Computed properties of Zn2SbMn3O8 (R-3m)

Zn2SbMn3O8 was built from Zn2SbNi3O8 (R-3m; itself a constructed crystal) by replacing Ni by Mn.

Structure relaxed by r2SCAN in our DFT code. Relaxed separately: the hybrid HSE06 (our DFT code).

Computing times, on virtual CPUs of a shared AMD EPYC server
Method | k-points | One run
r2SCAN (our DFT code) | 7×7×7 | 1.8 min on 1 CPU
r2SCAN (our DFT code, second run) | 7×7×7 | 79 s on 1 CPU
HSE06 (our DFT code) | 7×7×7 | 52 s on 16 CPUs
One run is the wall time to compute the 14-atom cell from scratch, at fixed geometry with those k-points, plus any analysis of its bands, orbitals and charges, which differs between methods.

The formation energy's elemental references include antiferromagnetic fcc Mn. HSE06 tends to make a metal's bands too wide and its moments too large, so a GGA is often nearer to measurement. Bulk Zn2SbMn3O8 was computed with parallel spins. At its relaxed geometry under PBEsol, the lower of two antiparallel starts ends about 40 meV per magnetic atom lower, so the moment, gap and stability given are not the ground state's.

The crystal is trigonal (R-3m). Its primitive cell in extended XYZ format, in Å:
14
Lattice="3.0151 1.7407 5.1428 -3.0151 1.7407 5.1428 0 -3.4815 5.1428" pbc="T T T"
O 0 0 3.595
O 0 0 11.834
O -1.62 0.935 6.336
O 1.62 -0.935 9.092
O 0 -1.87 6.336
O 0 1.87 9.092
O 1.62 0.935 6.336
O -1.62 -0.935 9.092
Mn 0 -1.741 2.571
Mn 1.508 0.87 2.571
Mn -1.508 0.87 2.571
Zn 0 0 5.576
Zn 0 0 9.852
Sb 0 0 0

Method | Formation energy (eV/atom) | Spin moment per atom (μB) | Volume per atom (Å³) | Bulk modulus (GPa)
r2SCAN | −1.791 | 1.00 | 11.57 | 158
HSE06 | −1.667 | 1.00 | 11.64 | n/a

It has no band gap in r2SCAN, and the states at the Fermi level are mainly Mn d and O p. It has none in HSE06 either. The hybrid HSE06 in the program VASP has no result, as it failed a test of convergence. PBEsol+DMFT in the program w2dynamics has no result, as its Monte Carlo chains stayed in different states.

At 0 K, PBEsol in our DFT code finds no imaginary vibration at the zone centre, though the machine-learned potential PET-OMat-S finds it unstable, with imaginary vibration at the zone centre (down to 148i cm⁻¹).